Relaxed structures from a DFT study of Si on As's site at the Ga core of the 90° Shockley partial in GaAs (F-43m)

They can include metastable forms and reference structures, such as a clean host or a free molecule. Learned potentials proposed many of the starting structures, and made any amorphous part.

The defect in the dipole's cell (As287Ga288Si, charge -1), relaxed in r2SCAN:
576
Lattice="19.6274 -19.6999 0.0151 21.968 19.6999 -0.0305 0 0 16.0337" pbc="T T T"
As 20.432 -16.826 0.01
Ga 22.725 -15.999 0.009
As 15.681 -13.53 0.011
As 22.624 -13.541 0.007
Ga 18.003 -12.706 0.012
As 10.983 -10.246 0.021
As 17.969 -10.247 0.008
Ga 20.289 -9.432 0.006
As 20.323 -6.974 0.006
As 27.2 -6.991 -0.001
Ga 22.639 -6.152 0.002
Ga 29.503 -6.203 0.019
Ga 8.603 -6.104 0.006
Ga 15.694 -6.128 0.003
As 22.764 -3.692 0
As 29.561 -3.744 0.012
As 8.513 -3.648 0.021
Ga 3.811 -2.868 0.014
Ga 18.182 -2.873 0.004
Ga 25.081 -2.863 -0.007
As 18.534 -0.426 -0.002
Ga 1.107 0.414 0.022
As 35.446 2.829 0.004
As 21.141 2.869 -0.004
Ga 16.638 3.746 -0.003
Ga 23.469 3.708 -0.006
Ga 37.759 3.714 -0.012
As 30.603 6.109 0.031
As 16.71 6.183 0.005
As 23.581 6.163 -0.002
Ga 19.002 6.989 -0.002
Ga 25.91 6.979 0.002
Ga 32.94 6.969 0.001
As 12.132 9.407 -0.013
As 19.022 9.436 0.003
As 25.947 9.439 -0.001
Ga 14.427 10.201 0.026
Ga 21.318 10.264 -0.006
Ga 28.274 10.267 0.01
As 21.279 12.719 -0.009
As 28.25 12.729 -0.005
Ga 16.686 13.463 -0.009
Ga 23.583 13.544 -0.012
As 23.471 15.999 -0.021
Ga 18.847 16.799 -0.02
As 3.446 -0.416 0.076
Ga 7.909 0.401 0.055
Ga 30.586 3.625 0.086
As 14.402 12.642 0.068
Ga 31.87 -3.016 0.215
Ga 13.892 0.604 0.25
As 32.427 -0.626 0.723
Ga 11.643 0.595 1.287
As 34.721 -0.615 1.742
As 12.236 -3.565 1.847
Ga 12.194 -6.042 1.936
As 28.79 -0.474 1.949
Ga 24.325 0.427 1.933
As 10.972 2.923 1.892
Ga 8.704 7.006 1.943
As 16.983 -16.816 2.012
Ga 19.289 -15.985 2.016
As 19.172 -13.533 2.012
As 26.045 -13.507 1.988
Ga 14.476 -12.741 2.019
Ga 21.478 -12.715 2.009
As 14.47 -10.264 2.012
As 21.44 -10.26 2.007
As 28.305 -10.261 1.988
Ga 30.614 -9.512 2.001
Ga 9.822 -9.376 2.028
Ga 16.803 -9.428 2.016
Ga 23.741 -9.434 2.006
As 30.604 -7.083 2.008
As 16.841 -6.962 2.017
As 23.769 -6.981 2.005
As 9.835 -6.889 2.012
Ga 19.176 -6.151 2.013
Ga 26.072 -6.175 2.001
As 5.023 -3.669 2.028
As 19.31 -3.691 2.017
As 26.166 -3.717 1.998
Ga 35.103 -3.035 2.008
Ga 21.643 -2.859 2.003
Ga 28.469 -2.932 2.013
Ga 14.678 -2.825 1.971
As 21.973 -0.41 1.984
Ga 17.493 0.404 2.027
Ga 39.272 0.432 1.972
As 4.238 2.869 1.999
As 17.715 2.865 2.003
As 24.637 2.874 1.987
Ga 34.156 3.58 2.009
Ga 20.015 3.695 2.003
Ga 27.008 3.673 1.998
Ga 6.493 3.751 1.96
Ga 13.212 3.813 1.966
As 27.089 6.142 2.001
As 34.102 6.078 1.995
As 13.269 6.234 2
As 20.127 6.152 2.003
Ga 15.572 6.98 2.009
Ga 22.433 6.987 2.003
Ga 29.437 6.951 2.041
As 15.58 9.417 2.025
As 22.471 9.445 2.001
As 29.466 9.437 2.014
Ga 17.868 10.238 2.008
Ga 24.786 10.273 2.001
As 17.83 12.687 2.007
As 24.761 12.733 1.996
Ga 20.114 13.523 1.997
Ga 27.081 13.571 2
As 20.002 15.977 1.984
Ga 22.283 16.815 1.981
As 21.956 19.272 1.985
Ga 32.888 -6.305 2.115
Ga 7.35 -2.796 2.055
As 15.206 -0.408 2.055
Ga 4.65 0.419 2.065
As 31.708 2.774 2.138
As 32.853 -3.873 2.239
As 7.029 -0.34 2.2
Ga 31.033 0.4 2.453
As 11.756 -0.364 3.627
Ga 11.211 -2.76 3.909
As 38.073 -0.429 3.914
Ga 27.645 0.408 3.904
Ga 35.692 0.417 3.88
Ga 9.861 3.794 3.919
As 9.846 6.228 3.94
As 20.44 -16.825 4.018
Ga 22.734 -15.998 4.021
As 15.679 -13.544 4.017
As 22.62 -13.546 4.014
Ga 18.002 -12.717 4.015
Ga 24.911 -12.724 4.007
As 10.984 -10.256 4.026
As 17.974 -10.259 4.014
As 24.865 -10.277 4.008
Ga 27.16 -9.481 3.997
Ga 13.31 -9.382 4.007
Ga 20.292 -9.441 4.012
As 20.33 -6.984 4.011
As 27.158 -7.046 4.005
As 13.327 -6.897 3.983
Ga 29.466 -6.336 4.011
Ga 22.641 -6.154 4.007
Ga 15.684 -6.108 4.021
Ga 8.681 -5.996 4.023
As 29.46 -3.919 4.001
As 36.234 -3.768 4.032
As 22.763 -3.698 4.004
As 15.781 -3.642 4.029
As 8.704 -3.491 4.028
Ga 3.785 -2.88 4.019
Ga 18.16 -2.852 4.017
Ga 25.075 -2.876 3.999
As 3.441 -0.424 4.018
As 25.348 -0.422 3.974
Ga 1.127 0.42 3.995
Ga 14.053 0.389 4.041
Ga 20.869 0.418 4.022
As 28.149 2.831 4.025
As 14.285 2.866 3.955
As 21.154 2.871 4.003
As 35.416 2.859 3.997
As 7.575 2.995 3.988
Ga 16.578 3.678 4
Ga 23.484 3.703 3.996
Ga 37.757 3.7 3.979
As 16.68 6.135 4.011
As 23.596 6.165 4.001
Ga 12.136 7.012 4.002
Ga 18.978 6.959 4.006
Ga 25.926 6.991 4.002
Ga 32.943 6.953 4.009
As 12.127 9.441 4.009
As 19.009 9.412 4.007
As 25.971 9.46 4.001
Ga 14.436 10.191 4.038
Ga 21.306 10.25 4.005
Ga 28.303 10.307 4.01
As 21.27 12.706 4.001
As 28.31 12.789 3.999
Ga 16.685 13.48 4.019
Ga 23.572 13.532 3.997
As 23.453 15.986 3.988
Ga 18.848 16.818 3.98
As 18.522 -0.407 4.073
Ga 30.57 3.617 4.133
As 30.598 6.102 4.073
As 14.42 12.621 4.078
Ga 31.668 -3.043 4.242
Ga 8.07 0.602 4.285
As 31.154 -0.639 4.77
Ga 10.311 0.59 5.324
As 28.852 -0.621 5.763
As 34.776 -0.479 5.928
Ga 39.25 0.419 5.929
As 10.94 2.918 5.903
As 16.961 -16.826 6.017
Ga 19.275 -15.997 6.021
As 19.163 -13.542 6.022
As 26.044 -13.507 6.025
Ga 14.512 -12.698 6.02
Ga 21.472 -12.725 6.02
As 21.433 -10.269 6.019
As 28.307 -10.262 6.001
As 14.488 -10.233 6.008
Ga 30.608 -9.487 6.029
Ga 9.822 -9.385 6.031
Ga 16.82 -9.421 6.016
Ga 23.734 -9.445 6.01
As 30.602 -7.056 6.039
As 16.857 -6.963 6.011
As 23.756 -6.995 6.013
As 9.831 -6.896 6.03
Ga 19.189 -6.152 6.014
Ga 26.059 -6.205 6.011
Ga 12.183 -6.049 6.009
As 26.128 -3.757 6.011
As 5.001 -3.699 6.015
As 19.319 -3.697 6.009
As 12.232 -3.563 6.009
Ga 28.425 -3.026 5.986
Ga 21.652 -2.865 6.01
Ga 35.077 -2.944 6.018
Ga 7.314 -2.816 6.013
As 21.988 -0.417 6.017
Ga 24.304 0.439 5.998
As 4.235 2.874 6.013
As 17.695 2.862 6.011
As 24.62 2.884 6.008
Ga 13.231 3.706 5.969
Ga 20.01 3.685 6.004
Ga 26.975 3.702 6.002
Ga 34.236 3.696 6.039
Ga 6.502 3.75 6.018
As 20.122 6.145 6.009
As 13.255 6.158 5.99
As 27.078 6.162 6.014
As 34.156 6.157 6.012
Ga 8.709 6.998 5.961
Ga 15.552 6.954 6.017
Ga 22.432 6.976 6.005
Ga 29.422 6.979 6.05
As 15.572 9.398 6.038
As 22.468 9.434 6.007
As 29.459 9.455 6.023
Ga 17.866 10.218 6.012
Ga 24.784 10.259 6.005
As 17.837 12.665 6.01
As 24.752 12.717 6
Ga 20.114 13.528 6.002
Ga 27.07 13.548 5.998
As 20.002 15.986 5.989
Ga 22.285 16.824 5.99
As 21.973 19.284 5.965
Ga 32.897 -6.293 6.092
Ga 14.645 -2.785 6.058
As 6.751 -0.405 6.094
Ga 4.472 0.409 6.055
Ga 17.322 0.414 6.071
As 32.865 -3.858 6.172
As 14.93 -0.332 6.195
As 31.909 2.827 6.153
Ga 32.55 0.445 6.459
As 10.203 -0.389 7.637
Ga 10.825 -2.777 7.921
As 25.507 -0.42 7.939
Ga 27.897 0.42 7.898
Ga 35.929 0.393 7.884
Ga 9.873 3.768 7.922
As 20.432 -16.827 8.027
Ga 22.726 -15.999 8.027
As 15.682 -13.532 8.027
As 22.625 -13.541 8.024
Ga 18.004 -12.708 8.029
Ga 24.908 -12.683 8.016
As 10.983 -10.246 8.041
As 17.972 -10.249 8.026
As 24.878 -10.238 8.016
Ga 13.319 -9.409 8.017
Ga 20.291 -9.434 8.023
Ga 27.182 -9.44 8.005
As 20.326 -6.975 8.024
As 27.201 -6.991 8.017
As 13.357 -6.939 7.995
Ga 22.642 -6.153 8.019
Ga 29.503 -6.203 8.036
Ga 8.604 -6.111 8.04
Ga 15.706 -6.138 8.019
As 36.225 -3.795 8.005
As 8.505 -3.656 8.038
As 15.834 -3.682 8.016
As 22.766 -3.692 8.018
As 29.561 -3.744 8.029
Ga 3.808 -2.868 8.031
Ga 18.191 -2.871 8.019
Ga 25.083 -2.863 8.01
As 18.533 -0.425 8.018
As 38.224 -0.436 7.966
Ga 1.107 0.414 8.039
Ga 20.851 0.42 8.001
As 35.446 2.829 8.021
As 7.631 2.874 7.999
As 21.141 2.87 8.013
As 28.186 2.859 7.983
As 14.359 2.997 8.007
Ga 16.64 3.747 8.016
Ga 23.47 3.708 8.011
Ga 37.759 3.712 8.005
As 30.603 6.11 8.049
As 9.839 6.203 7.96
As 16.71 6.184 8.022
As 23.582 6.163 8.015
Ga 12.138 6.975 7.992
Ga 19.002 6.989 8.015
Ga 25.911 6.979 8.019
Ga 32.941 6.967 8.018
As 12.132 9.407 8.003
As 19.022 9.437 8.019
As 25.948 9.439 8.016
Ga 14.427 10.201 8.042
Ga 21.319 10.264 8.011
Ga 28.275 10.266 8.029
As 21.279 12.719 8.007
As 28.25 12.729 8.013
Ga 16.685 13.462 8.008
Ga 23.583 13.543 8.005
As 23.469 15.999 7.994
Ga 18.847 16.799 7.997
As 3.446 -0.417 8.094
Ga 7.912 0.389 8.076
Ga 30.586 3.625 8.103
As 14.402 12.642 8.085
Ga 31.87 -3.016 8.232
Ga 13.886 0.613 8.287
As 32.427 -0.626 8.74
Ga 11.644 0.607 9.328
As 34.721 -0.615 9.76
As 12.238 -3.556 9.872
Ga 24.325 0.427 9.949
As 10.971 2.933 9.907
As 16.983 -16.816 10.029
Ga 19.289 -15.985 10.033
As 19.172 -13.533 10.03
As 26.046 -13.51 10.005
Ga 14.476 -12.74 10.032
Ga 21.478 -12.715 10.027
As 14.469 -10.262 10.027
As 21.44 -10.26 10.025
As 28.305 -10.261 10.005
Ga 30.614 -9.512 10.018
Ga 16.803 -9.428 10.032
Ga 23.741 -9.434 10.023
As 30.604 -7.083 10.025
As 16.841 -6.961 10.04
As 23.769 -6.981 10.023
As 9.834 -6.888 10.04
Ga 19.176 -6.151 10.029
Ga 26.073 -6.175 10.018
Ga 12.191 -6.038 9.973
As 5.018 -3.67 10.041
As 19.309 -3.691 10.035
As 26.166 -3.717 10.015
Ga 35.104 -3.035 10.025
Ga 21.642 -2.859 10.018
Ga 28.469 -2.932 10.03
Ga 14.685 -2.817 10.007
As 28.79 -0.474 9.966
As 21.973 -0.41 10.001
Ga 17.495 0.406 10.05
Ga 39.272 0.432 9.988
As 4.239 2.868 10.016
As 17.716 2.866 10.021
As 24.637 2.874 10.004
Ga 34.156 3.58 10.026
Ga 6.496 3.748 9.978
Ga 20.016 3.696 10.021
Ga 27.008 3.673 10.015
Ga 13.215 3.815 9.987
As 27.089 6.142 10.018
As 34.102 6.079 10.013
As 13.27 6.236 10.017
As 20.127 6.153 10.019
Ga 8.704 7.006 9.961
Ga 15.573 6.981 10.027
Ga 22.433 6.987 10.019
As 15.58 9.418 10.042
As 22.471 9.445 10.018
As 29.466 9.437 10.033
Ga 17.869 10.239 10.025
Ga 24.786 10.273 10.019
As 17.83 12.687 10.024
As 24.76 12.732 10.013
Ga 20.115 13.523 10.013
Ga 27.081 13.57 10.021
As 20.002 15.977 10.001
Ga 22.283 16.815 9.998
As 21.956 19.272 10.002
Ga 9.822 -9.376 10.051
Ga 32.888 -6.305 10.132
Ga 7.343 -2.802 10.092
As 15.208 -0.401 10.079
Ga 4.652 0.419 10.082
Ga 29.437 6.952 10.059
As 7.031 -0.344 10.22
As 31.708 2.774 10.155
As 32.853 -3.873 10.256
Ga 31.033 0.4 10.47
As 11.757 -0.37 11.64
As 38.074 -0.429 11.931
Ga 27.644 0.407 11.92
Ga 35.692 0.418 11.897
Ga 9.861 3.794 11.939
As 20.44 -16.825 12.035
Ga 22.734 -15.997 12.038
As 15.678 -13.541 12.033
As 22.62 -13.546 12.031
Ga 18.001 -12.715 12.032
Ga 24.911 -12.724 12.023
As 10.984 -10.255 12.046
As 17.971 -10.257 12.031
As 24.865 -10.277 12.024
Ga 27.16 -9.481 12.014
Ga 13.31 -9.373 12.02
Ga 20.29 -9.439 12.028
As 20.327 -6.982 12.028
As 27.158 -7.046 12.022
As 13.319 -6.898 12.015
Ga 29.466 -6.336 12.028
Ga 22.638 -6.154 12.024
Ga 15.67 -6.096 12.037
As 29.459 -3.919 12.018
As 36.234 -3.768 12.049
As 22.76 -3.698 12.02
As 8.704 -3.488 12.042
Ga 3.785 -2.881 12.038
Ga 18.149 -2.854 12.033
Ga 25.072 -2.876 12.015
Ga 11.249 -2.779 11.987
As 3.442 -0.424 12.034
As 25.347 -0.422 11.99
Ga 1.128 0.42 12.011
Ga 20.867 0.418 12.039
As 28.148 2.83 12.042
As 14.287 2.866 11.973
As 21.154 2.871 12.02
As 35.416 2.86 12.013
As 7.576 2.992 12.006
Ga 16.579 3.68 12.019
Ga 23.483 3.703 12.012
Ga 37.756 3.703 11.995
As 16.681 6.137 12.028
As 9.846 6.229 11.958
As 23.595 6.165 12.017
Ga 12.136 7.012 12.019
Ga 18.979 6.96 12.023
Ga 25.924 6.99 12.019
Ga 32.942 6.956 12.026
As 12.128 9.441 12.026
As 19.01 9.413 12.024
As 25.969 9.459 12.018
Ga 21.307 10.25 12.022
Ga 28.301 10.306 12.029
As 21.27 12.706 12.017
As 28.308 12.787 12.018
Ga 16.686 13.481 12.036
Ga 23.572 13.532 12.014
As 23.453 15.986 12.004
Ga 18.849 16.818 11.997
Ga 8.679 -5.99 12.058
As 15.776 -3.632 12.066
As 18.524 -0.409 12.092
Ga 14.047 0.388 12.071
Ga 30.569 3.617 12.15
As 30.597 6.102 12.091
Ga 14.437 10.191 12.055
As 14.42 12.621 12.095
Ga 31.668 -3.043 12.26
Ga 8.079 0.6 12.308
As 31.154 -0.639 12.787
Ga 10.32 0.582 13.351
As 28.851 -0.622 13.779
As 34.776 -0.479 13.945
Ga 39.25 0.42 13.946
As 10.941 2.917 13.919
As 16.96 -16.824 14.033
Ga 19.274 -15.996 14.037
As 19.162 -13.541 14.039
As 26.044 -13.505 14.041
Ga 14.511 -12.693 14.036
Ga 21.471 -12.724 14.037
As 21.431 -10.268 14.035
As 28.308 -10.263 14.018
As 14.485 -10.23 14.024
Ga 30.609 -9.487 14.046
Ga 9.815 -9.378 14.048
Ga 16.815 -9.414 14.033
Ga 23.732 -9.445 14.027
As 16.85 -6.958 14.027
As 23.754 -6.994 14.03
As 9.843 -6.901 14.047
Ga 26.058 -6.204 14.028
Ga 19.181 -6.149 14.03
Ga 12.18 -5.967 14.032
As 26.127 -3.757 14.028
As 5 -3.698 14.033
As 19.314 -3.694 14.026
Si 12.227 -3.558 14.025
Ga 28.424 -3.026 14.002
Ga 21.647 -2.866 14.026
Ga 35.077 -2.943 14.035
Ga 7.316 -2.822 14.028
As 21.986 -0.418 14.034
Ga 24.302 0.438 14.015
As 4.235 2.874 14.03
As 17.698 2.863 14.028
As 24.619 2.883 14.025
Ga 13.231 3.707 13.985
Ga 20.011 3.687 14.021
Ga 26.973 3.7 14.019
Ga 6.501 3.753 14.033
As 20.123 6.147 14.026
As 13.256 6.159 14.007
As 27.076 6.16 14.031
As 34.156 6.158 14.029
Ga 8.71 6.997 13.979
Ga 15.553 6.955 14.034
Ga 22.432 6.976 14.021
As 22.468 9.434 14.024
As 29.456 9.45 14.04
Ga 17.866 10.219 14.029
Ga 24.783 10.259 14.022
As 17.837 12.666 14.027
As 24.75 12.717 14.017
Ga 20.115 13.528 14.019
Ga 27.068 13.548 14.015
As 20.003 15.987 14.006
Ga 22.287 16.825 14.007
As 21.974 19.285 13.982
As 30.602 -7.056 14.056
Ga 32.897 -6.293 14.109
Ga 14.548 -2.802 14.083
As 6.75 -0.407 14.111
Ga 4.475 0.409 14.07
Ga 17.317 0.417 14.086
Ga 34.235 3.697 14.056
Ga 29.419 6.977 14.067
As 15.573 9.398 14.055
As 32.866 -3.858 14.189
As 14.946 -0.349 14.209
As 31.909 2.827 14.169
Ga 32.55 0.445 14.476
As 10.181 -0.397 15.657
Ga 10.846 -2.799 15.847
Ga 27.896 0.419 15.915
Ga 35.929 0.394 15.9
Ga 9.876 3.763 15.94
Ga 24.907 -12.682 16.033
As 24.878 -10.237 16.033
Ga 13.32 -9.405 16.037
Ga 27.182 -9.44 16.022
As 13.352 -6.947 15.997
As 36.226 -3.795 16.022
As 15.833 -3.674 16.016
As 25.506 -0.421 15.955
As 38.224 -0.436 15.983
Ga 20.849 0.419 16.018
As 7.627 2.881 16.015
As 28.185 2.858 16
As 14.358 2.994 16.023
As 9.841 6.2 15.977
Ga 12.138 6.975 16.008
